Relaxed structures from a DFT study of the reaction O-H* + ZrCl4 → O-ZrCl3* + HCl (first ligand exchange) on α-cristobalite SiO2(101) with 4.9 single silanols per nm²

They can include metastable forms and reference structures, such as a clean host or a free molecule. Learned potentials proposed many of the starting structures, and made any amorphous part.

A slab (Cl4H16O64Si32Zr), relaxed in r2SCAN+rVV10 with the first 40 atoms held:
117
Lattice="12.8567 0 0 -2.0524 12.6918 0 0 0 25" pbc="T T F"
H 7.08 2.814 6
H 3.353 5.987 6
H -0.375 9.16 6
H 8.755 12.333 6
H 1.73 0.184 6.474
H 10.859 3.357 6.474
H 7.132 6.53 6.474
H 3.405 9.703 6.474
O 5.86 1.102 7.332
O 2.133 4.275 7.332
O 11.262 7.448 7.332
O 7.535 10.621 7.332
Si 6.589 2.542 7.355
Si 2.862 5.715 7.355
Si -0.866 8.888 7.355
Si 8.264 12.061 7.355
Si 2.254 0.295 7.843
O 9.267 0.518 7.774
Si 11.383 3.467 7.843
O 5.539 3.691 7.774
Si 7.656 6.64 7.843
O 1.812 6.864 7.774
Si 3.929 9.813 7.843
O 10.941 10.037 7.774
O 0 2.816 7.898
O 9.129 5.989 7.898
O 5.402 9.162 7.898
O 1.675 12.335 7.898
Si 5.232 0.017 8.345
O 2.383 1.84 8.29
Si 1.505 3.19 8.345
O 11.512 5.013 8.29
Si 10.634 6.363 8.345
O 7.785 8.186 8.29
Si 6.907 9.536 8.345
O 4.058 11.358 8.29
O 7.806 2.577 8.414
O 4.078 5.75 8.414
O 0.351 8.923 8.414
O 9.481 12.096 8.414
Si 1.648 8.065 8.848
Si 10.782 11.24 8.849
Si 9.104 1.716 8.861
O 10.408 2.671 8.865
Si 5.377 4.894 8.858
O 6.682 5.845 8.864
O 2.953 9.019 8.866
O -0.772 12.194 8.863
O 5.224 0.662 9.825
O 1.526 3.837 9.817
O 10.635 6.989 9.831
O 6.984 10.175 9.82
O 1.419 7.498 10.342
O 10.61 10.666 10.348
O 8.913 1.14 10.364
O 5.173 4.351 10.367
O 0.074 2.158 11.221
O 5.558 8.433 11.157
Si 4.591 0.402 11.282
Si 0.854 3.578 11.255
O 9.261 5.293 11.297
Si 10.006 6.734 11.296
Si 6.327 9.856 11.25
O 1.757 11.67 11.258
O -0.16 4.781 11.599
O 5.262 11.032 11.576
O 3.595 1.593 11.694
O 8.976 7.926 11.654
Si 9.396 1.309 11.907
Si 5.66 4.533 11.905
Si 1.932 7.672 11.865
Si 11.071 10.879 11.883
O 3.413 7.053 12.015
O 10.883 0.727 12.126
O 7.131 3.913 12.098
O -0.316 10.251 12.153
O 9.465 2.86 12.333
O 5.769 6.088 12.341
Si 4.942 7.47 12.307
O 2.069 9.242 12.256
O -1.637 12.442 12.264
O 5.799 0.341 12.353
Si 12.425 1.125 12.372
O 2.02 3.591 12.367
Si 8.67 4.266 12.414
O 11.194 6.788 12.388
O 7.441 9.876 12.412
Si 1.234 10.608 12.354
Si 5.047 12.167 12.698
O 8.379 0.438 12.839
Si 3.336 2.762 12.8
Si -0.369 5.898 12.76
O 0.919 6.881 12.837
Si 8.794 9.063 12.805
O 10.021 10.115 12.825
O 4.617 3.743 12.853
O 5.121 8.341 13.676
O -0.212 1.82 13.826
O 1.522 11.304 13.841
O 8.8 4.943 13.882
H 4.96 10.328 13.975
O 4.688 11.267 14.079
H 0.679 1.78 14.2
O 2.924 2.141 14.237
O -0.711 5.181 14.174
H -0.369 4.296 14.333
H 9.685 5.036 14.255
O 8.712 8.431 14.282
H 8.203 7.628 14.419
H 4.491 8.203 14.406
H 0.734 11.508 14.369
H 3.636 1.789 14.796
Cl 5.664 1.109 15.334
Cl 2.883 9.037 15.579
Zr 3.119 11.46 15.764
Cl 0.996 11.906 16.735
Cl 4.524 11.312 17.608

A slab (Cl4H16O64Si32Zr), relaxed in r2SCAN+rVV10 with the first 40 atoms held:
117
Lattice="12.8567 0 0 -2.0524 12.6918 0 0 0 25" pbc="T T F"
H 7.08 2.814 6
H 3.353 5.987 6
H -0.375 9.16 6
H 8.755 12.333 6
H 1.73 0.184 6.474
H 10.859 3.357 6.474
H 7.132 6.53 6.474
H 3.405 9.703 6.474
O 5.86 1.102 7.332
O 2.133 4.275 7.332
O 11.262 7.448 7.332
O 7.535 10.621 7.332
Si 6.589 2.542 7.355
Si 2.862 5.715 7.355
Si -0.866 8.888 7.355
Si 8.264 12.061 7.355
Si 2.254 0.295 7.843
O 9.267 0.518 7.774
Si 11.383 3.467 7.843
O 5.539 3.691 7.774
Si 7.656 6.64 7.843
O 1.812 6.864 7.774
Si 3.929 9.813 7.843
O 10.941 10.037 7.774
O 0 2.816 7.898
O 9.129 5.989 7.898
O 5.402 9.162 7.898
O 1.675 12.335 7.898
Si 5.232 0.017 8.345
O 2.383 1.84 8.29
Si 1.505 3.19 8.345
O 11.512 5.013 8.29
Si 10.634 6.363 8.345
O 7.785 8.186 8.29
Si 6.907 9.536 8.345
O 4.058 11.358 8.29
O 7.806 2.577 8.414
O 4.078 5.75 8.414
O 0.351 8.923 8.414
O 9.481 12.096 8.414
Si 9.104 1.716 8.861
O 10.407 2.671 8.865
Si 5.378 4.893 8.856
O 6.682 5.846 8.863
Si 1.652 8.066 8.852
O 2.952 9.025 8.862
Si 10.779 11.238 8.85
O -0.774 12.192 8.865
O 5.219 0.672 9.82
O 1.504 3.826 9.824
O 10.65 6.99 9.83
O 6.963 10.205 9.806
O 10.585 10.655 10.346
O 8.907 1.141 10.364
O 5.186 4.342 10.363
O 1.477 7.503 10.356
O 5.52 8.468 11.124
Si 6.282 9.894 11.223
O 1.686 11.727 11.236
Si 4.56 0.436 11.27
O 0.052 2.178 11.275
Si 0.839 3.597 11.273
O 9.251 5.293 11.272
Si 9.998 6.731 11.28
O -0.159 4.82 11.611
O 8.96 7.926 11.613
O 5.219 11.06 11.568
O 3.59 1.653 11.669
Si 9.375 1.306 11.911
Si 5.667 4.548 11.9
Si 1.955 7.733 11.889
Si 11.038 10.862 11.884
O 10.857 0.72 12.143
O 7.135 3.93 12.128
O 3.438 7.154 12.135
O 2.058 9.314 12.23
O -0.346 10.246 12.152
O 9.461 2.861 12.33
O 5.797 6.112 12.29
Si 4.994 7.505 12.329
Si 1.194 10.659 12.342
O -1.678 12.425 12.261
O 5.756 0.355 12.352
Si 12.4 1.117 12.4
O 2.01 3.629 12.381
Si 8.682 4.273 12.409
O 11.163 6.801 12.399
O 7.421 9.93 12.364
Si 8.732 9.062 12.747
Si 5.003 12.183 12.706
O 8.341 0.451 12.838
Si 3.333 2.8 12.798
Si -0.367 5.949 12.76
O 0.909 6.944 12.831
O 9.997 10.066 12.829
O 4.611 3.788 12.854
O 5.279 8.322 13.714
O 1.467 11.377 13.814
O -0.239 1.758 13.874
O 8.89 4.972 13.862
H 4.859 10.329 13.991
H 6.153 8.207 14.117
O 4.644 11.283 14.082
H 0.658 1.746 14.233
O 2.933 2.162 14.229
O -0.714 5.266 14.191
O 8.357 8.37 14.169
H 9.767 4.882 14.257
H 8.759 7.524 14.39
H 0.686 11.57 14.356
H -0.169 4.541 14.51
H 3.652 1.805 14.779
Cl 5.655 1.135 15.325
Cl 2.834 9.119 15.502
Zr 3.056 11.48 15.773
Cl 0.915 11.991 16.694
Cl 4.421 11.346 17.652

A slab (Cl4H16O64Si32Zr), relaxed in r2SCAN+rVV10 with the first 40 atoms held:
117
Lattice="12.8567 0 0 -2.0524 12.6918 0 0 0 25" pbc="T T F"
H 7.08 2.814 6
H 3.353 5.987 6
H -0.375 9.16 6
H 8.755 12.333 6
H 1.73 0.184 6.474
H 10.859 3.357 6.474
H 7.132 6.53 6.474
H 3.405 9.703 6.474
O 5.86 1.102 7.332
O 2.133 4.275 7.332
O 11.262 7.448 7.332
O 7.535 10.621 7.332
Si 6.589 2.542 7.355
Si 2.862 5.715 7.355
Si -0.866 8.888 7.355
Si 8.264 12.061 7.355
Si 2.254 0.295 7.843
O 9.267 0.518 7.774
Si 11.383 3.467 7.843
O 5.539 3.691 7.774
Si 7.656 6.64 7.843
O 1.812 6.864 7.774
Si 3.929 9.813 7.843
O 10.941 10.037 7.774
O 0 2.816 7.898
O 9.129 5.989 7.898
O 5.402 9.162 7.898
O 1.675 12.335 7.898
Si 5.232 0.017 8.345
O 2.383 1.84 8.29
Si 1.505 3.19 8.345
O 11.512 5.013 8.29
Si 10.634 6.363 8.345
O 7.785 8.186 8.29
Si 6.907 9.536 8.345
O 4.058 11.358 8.29
O 7.806 2.577 8.414
O 4.078 5.75 8.414
O 0.351 8.923 8.414
O 9.481 12.096 8.414
Si 1.645 8.065 8.848
Si 10.778 11.237 8.849
Si 9.107 1.719 8.855
O 10.408 2.674 8.864
Si 5.378 4.896 8.858
O 6.682 5.847 8.863
O 2.954 9.015 8.867
O -0.773 12.19 8.864
O 5.235 0.622 9.844
O 1.543 3.828 9.824
O 10.658 7.005 9.822
O 6.975 10.161 9.828
O 1.4 7.486 10.335
O 10.556 10.658 10.336
O 8.924 1.154 10.36
O 5.191 4.372 10.377
O 0.132 2.114 11.218
O 9.256 5.299 11.235
O 5.517 8.47 11.209
Si 4.604 0.37 11.309
Si 0.887 3.545 11.265
Si 10.014 6.733 11.272
Si 6.328 9.873 11.268
O 1.747 11.659 11.309
O -0.155 4.726 11.612
O 8.979 7.914 11.637
O 5.289 11.072 11.589
O 3.628 1.593 11.689
Si 9.432 1.345 11.889
Si 5.674 4.556 11.915
Si 1.913 7.644 11.858
Si 11.074 10.831 11.859
O 3.395 7.013 11.987
O -0.321 10.167 12.015
O 10.907 0.739 12.104
O 7.151 3.951 12.122
O 9.508 2.898 12.31
Si 4.901 7.475 12.324
O 2.049 9.195 12.294
O -1.627 12.391 12.255
O 5.808 0.345 12.395
Si 12.461 1.083 12.361
O 2.045 3.57 12.391
Si 8.701 4.295 12.386
O 5.76 6.11 12.377
O 11.19 6.749 12.379
O 7.452 9.872 12.42
Si 1.198 10.57 12.38
Si 5.095 12.214 12.706
O 8.401 0.517 12.834
Si 3.375 2.748 12.801
Si -0.376 5.856 12.754
O 0.915 6.832 12.836
Si 8.796 9.037 12.801
O 10.032 10.077 12.826
O 4.643 3.748 12.858
O 4.992 8.36 13.701
O -0.181 1.776 13.819
O 8.891 5.008 13.837
O 1.367 11.245 13.844
H 4.946 10.389 13.99
O 4.912 11.358 14.131
H 0.697 1.679 14.212
H 9.786 5.011 14.201
O -0.735 5.147 14.172
O 3.019 2.121 14.252
H -0.383 4.264 14.333
H 8.51 7.401 14.292
O 8.659 8.352 14.253
H 4.612 8.023 14.518
H 1.615 10.68 14.585
H 3.704 1.626 14.718
Cl 6.068 1.264 15.492
Cl 3.278 9.835 16.182
Zr 4.612 11.83 16.373
Cl 6.897 11.453 16.611
Cl 4.009 12.279 18.586

A slab (Cl4H16O64Si32Zr), relaxed in r2SCAN+rVV10 with the first 40 atoms held:
117
Lattice="12.8567 0 0 -2.0524 12.6918 0 0 0 25" pbc="T T F"
H 7.08 2.814 6
H 3.353 5.987 6
H -0.375 9.16 6
H 8.755 12.333 6
H 1.73 0.184 6.474
H 10.859 3.357 6.474
H 7.132 6.53 6.474
H 3.405 9.703 6.474
O 5.86 1.102 7.332
O 2.133 4.275 7.332
O 11.262 7.448 7.332
O 7.535 10.621 7.332
Si 6.589 2.542 7.355
Si 2.862 5.715 7.355
Si -0.866 8.888 7.355
Si 8.264 12.061 7.355
Si 2.254 0.294 7.843
O 9.266 0.518 7.774
Si 11.383 3.467 7.843
O 5.539 3.691 7.774
Si 7.656 6.64 7.843
O 1.812 6.864 7.774
Si 3.929 9.813 7.843
O 10.942 10.037 7.774
O 0 2.816 7.898
O 9.129 5.989 7.898
O 5.402 9.162 7.898
O 1.675 12.335 7.898
Si 5.232 0.017 8.345
O 2.383 1.84 8.29
Si 1.505 3.19 8.345
O 11.512 5.013 8.29
Si 10.634 6.363 8.345
O 7.785 8.186 8.29
Si 6.907 9.536 8.345
O 4.058 11.358 8.29
O 7.806 2.577 8.414
O 4.078 5.75 8.414
O 0.351 8.923 8.414
O 9.48 12.096 8.414
Si 1.647 8.065 8.848
Si 10.781 11.239 8.848
Si 9.105 1.716 8.862
O 10.407 2.671 8.865
Si 5.377 4.894 8.859
O 6.682 5.845 8.864
O 2.953 9.018 8.866
O -0.773 12.195 8.864
O 5.226 0.663 9.825
O 1.519 3.835 9.819
O 10.637 6.993 9.829
O 6.987 10.176 9.82
O 1.418 7.499 10.342
O 10.609 10.658 10.344
O 8.914 1.142 10.366
O 5.176 4.356 10.37
O 0.072 2.164 11.239
O 5.563 8.434 11.156
Si 4.591 0.404 11.28
Si 0.855 3.582 11.263
O 9.269 5.288 11.288
Si 10.006 6.734 11.29
Si 6.332 9.857 11.25
O 1.749 11.677 11.255
O -0.154 4.79 11.615
O 8.97 7.921 11.647
O 5.266 11.032 11.575
O 3.6 1.6 11.693
Si 9.396 1.307 11.91
Si 5.664 4.539 11.908
Si 1.936 7.678 11.862
Si 11.071 10.873 11.878
O 3.415 7.055 12.01
O 10.882 0.725 12.131
O 7.136 3.923 12.102
O 2.077 9.249 12.248
O -0.315 10.246 12.15
O 9.464 2.859 12.337
O 5.77 6.094 12.348
Si 4.943 7.476 12.307
Si 1.234 10.609 12.349
O -1.637 12.436 12.252
O 5.796 0.337 12.353
Si 12.426 1.119 12.38
O 2.026 3.597 12.371
Si 8.678 4.269 12.413
O 11.193 6.797 12.384
O 7.445 9.877 12.413
Si 5.046 12.164 12.698
O 8.376 0.438 12.841
Si 3.342 2.766 12.8
Si -0.368 5.916 12.765
O 0.923 6.894 12.84
Si 8.795 9.055 12.802
O 10.022 10.107 12.822
O 4.624 3.746 12.857
O 5.111 8.353 13.672
O -0.21 1.786 13.844
O 1.52 11.302 13.838
O 8.822 4.957 13.875
H 4.955 10.32 13.967
O 4.686 11.26 14.076
H 0.686 1.76 14.207
O 2.933 2.142 14.237
O -0.731 5.226 14.187
H 9.71 5.02 14.251
O 8.708 8.412 14.274
H -0.292 4.408 14.438
H 8.286 7.556 14.385
H 4.483 8.212 14.402
H 0.732 11.509 14.364
H 3.647 1.788 14.794
Cl 5.665 1.101 15.339
Cl 2.872 9.027 15.575
Zr 3.115 11.451 15.758
Cl 0.992 11.905 16.728
Cl 4.517 11.298 17.604

A slab (H16O64Si32), relaxed in r2SCAN+rVV10 with the first 40 atoms held:
112
Lattice="12.8567 0 0 -2.0524 12.6918 0 0 0 25" pbc="T T F"
H 7.08 2.814 6
H 3.353 5.987 6
H -0.375 9.16 6
H 8.755 12.333 6
H 1.73 0.184 6.474
H 10.859 3.357 6.474
H 7.132 6.53 6.474
H 3.405 9.703 6.474
O 5.86 1.102 7.332
O 2.133 4.275 7.332
O 11.262 7.448 7.332
O 7.535 10.621 7.332
Si 6.589 2.542 7.355
Si 2.862 5.715 7.355
Si -0.866 8.888 7.355
Si 8.264 12.061 7.355
Si 2.254 0.294 7.843
O 9.266 0.518 7.774
Si 11.383 3.467 7.843
O 5.539 3.691 7.774
Si 7.656 6.64 7.843
O 1.812 6.864 7.774
Si 3.929 9.813 7.843
O 10.942 10.037 7.774
O 0 2.816 7.898
O 9.129 5.989 7.898
O 5.402 9.162 7.898
O 1.675 12.335 7.898
Si 5.232 0.017 8.345
O 2.383 1.84 8.29
Si 1.505 3.19 8.345
O 11.512 5.013 8.29
Si 10.634 6.363 8.345
O 7.785 8.186 8.29
Si 6.907 9.536 8.345
O 4.058 11.358 8.29
O 7.806 2.577 8.414
O 4.078 5.75 8.414
O 0.351 8.923 8.414
O 9.48 12.096 8.414
Si 10.775 11.237 8.849
Si 9.107 1.719 8.853
O 10.408 2.676 8.863
Si 5.378 4.893 8.855
O 6.68 5.848 8.863
Si 1.65 8.066 8.855
O 2.953 9.021 8.865
O -0.774 12.187 8.866
O 5.257 0.624 9.84
O 1.531 3.826 9.826
O 10.666 7.009 9.82
O 6.926 10.181 9.821
O 10.532 10.66 10.337
O 8.93 1.151 10.353
O 5.191 4.331 10.359
O 1.454 7.513 10.362
O 0.105 2.136 11.242
O 9.203 5.336 11.215
O 5.465 8.52 11.23
Si 4.608 0.4 11.298
Si 0.868 3.565 11.269
Si 9.987 6.752 11.255
Si 6.255 9.937 11.263
O 1.724 11.698 11.298
O 3.609 1.631 11.612
O -0.163 4.762 11.605
O 8.965 7.953 11.589
O 5.244 11.145 11.605
Si 9.403 1.367 11.889
Si 5.666 4.546 11.895
Si 1.918 7.699 11.903
Si 11.034 10.839 11.863
O -0.354 10.191 12.021
O 10.875 0.756 12.14
O 7.138 3.938 12.139
O 3.397 7.105 12.136
O 9.521 2.935 12.262
O 5.775 6.112 12.275
O 2.01 9.256 12.337
O -1.675 12.397 12.263
O 5.761 0.401 12.428
Si 12.428 1.101 12.379
O 2.028 3.597 12.397
Si 8.687 4.31 12.367
O 11.145 6.761 12.386
Si 4.942 7.49 12.374
O 7.42 9.939 12.384
Si 1.16 10.628 12.37
Si -0.397 5.89 12.745
Si 8.729 9.065 12.745
O 8.344 0.6 12.829
Si 3.36 2.75 12.756
O 4.617 3.762 12.845
O 0.876 6.884 12.837
O 10.005 10.057 12.837
Si 5.054 12.253 12.781
O -0.187 1.78 13.841
O 8.917 5.019 13.819
O 5.144 8.195 13.831
O 1.294 11.367 13.818
H 0.721 1.742 14.171
O 3.016 2.028 14.175
H 9.819 4.966 14.167
O -0.755 5.177 14.165
H 6.048 8.193 14.177
O 8.381 8.327 14.153
H 4.858 10.573 14.235
O 4.9 11.535 14.221
H -0.372 4.31 14.339
H 8.7 7.424 14.271
H 3.463 1.196 14.363
H 1.333 10.818 14.604

A slab (Cl3H15O64Si32Zr), relaxed in r2SCAN+rVV10 with the first 40 atoms held:
115
Lattice="12.8567 0 0 -2.0524 12.6918 0 0 0 25" pbc="T T F"
H 7.08 2.814 6
H 3.353 5.987 6
H -0.375 9.16 6
H 8.755 12.333 6
H 1.73 0.184 6.474
H 10.859 3.357 6.474
H 7.132 6.53 6.474
H 3.405 9.703 6.474
O 5.86 1.102 7.332
O 2.133 4.275 7.332
O 11.262 7.448 7.332
O 7.535 10.621 7.332
Si 6.589 2.542 7.355
Si 2.862 5.715 7.355
Si -0.866 8.888 7.355
Si 8.264 12.061 7.355
Si 2.254 0.294 7.843
O 9.266 0.518 7.774
Si 11.383 3.467 7.843
O 5.539 3.691 7.774
Si 7.656 6.64 7.843
O 1.812 6.864 7.774
Si 3.929 9.813 7.843
O 10.942 10.037 7.774
O 0 2.816 7.898
O 9.129 5.989 7.898
O 5.402 9.162 7.898
O 1.675 12.335 7.898
Si 5.232 0.017 8.345
O 2.383 1.84 8.29
Si 1.505 3.19 8.345
O 11.512 5.013 8.29
Si 10.634 6.363 8.345
O 7.785 8.186 8.29
Si 6.907 9.536 8.345
O 4.058 11.358 8.29
O 7.806 2.577 8.414
O 4.078 5.75 8.414
O 0.351 8.923 8.414
O 9.48 12.096 8.414
Si 1.65 8.063 8.843
Si 9.103 1.717 8.857
O 10.408 2.672 8.864
Si 5.38 4.898 8.857
O 6.682 5.85 8.862
O 2.95 9.022 8.865
Si 10.781 11.238 8.856
O -0.775 12.195 8.863
O 5.229 0.646 9.829
O 1.513 3.812 9.838
O 10.64 7.012 9.82
O 6.952 10.183 9.813
O 1.448 7.444 10.318
O 8.892 1.148 10.353
O 5.201 4.39 10.383
O 10.621 10.663 10.36
O 9.187 5.355 11.247
O 5.425 8.585 11.23
Si 6.239 9.991 11.239
Si 4.569 0.483 11.286
O 0.036 2.177 11.272
Si 0.832 3.587 11.283
Si 9.958 6.78 11.26
O 1.639 11.807 11.337
O 5.237 11.229 11.48
O 3.609 1.745 11.585
O -0.172 4.809 11.612
O 8.94 7.989 11.587
Si 1.916 7.694 11.844
Si 9.355 1.353 11.893
Si 5.667 4.635 11.918
Si 11.05 10.876 11.909
O 10.828 0.738 12.117
O 3.389 7.098 12.109
O 2.062 9.286 12.101
O 7.118 3.999 12.191
O -0.334 10.279 12.22
O 9.469 2.921 12.261
O 5.786 6.203 12.314
O -1.695 12.444 12.282
O 5.734 0.462 12.398
Si 12.365 1.123 12.392
O 1.978 3.592 12.431
Si 8.683 4.323 12.4
O 11.12 6.804 12.383
Si 4.907 7.555 12.368
O 7.387 9.989 12.375
Si 1.228 10.63 12.364
Si -0.413 5.951 12.741
Si 8.696 9.11 12.739
Si 4.996 12.254 12.719
O 8.311 0.569 12.848
Si 3.365 2.832 12.762
O 0.856 6.948 12.798
O 9.981 10.093 12.831
O 4.587 3.881 12.862
O 5.028 8.328 13.82
O 12.544 1.783 13.868
O 8.943 4.997 13.856
O 1.728 11.045 13.88
O 4.711 11.374 14.029
O 8.316 8.399 14.148
O 3.142 2.061 14.182
H 9.847 4.951 14.196
O -0.769 5.276 14.176
H 5.915 8.365 14.214
H 0.537 1.661 14.303
H 1.414 11.851 14.306
H 8.716 7.551 14.366
H -0.227 4.551 14.498
H 3.853 2.068 14.828
Zr 3.736 10.203 15.267
Cl 2.262 8.328 15.362
Cl 5.474 9.568 16.715
Cl 2.726 11.846 16.654
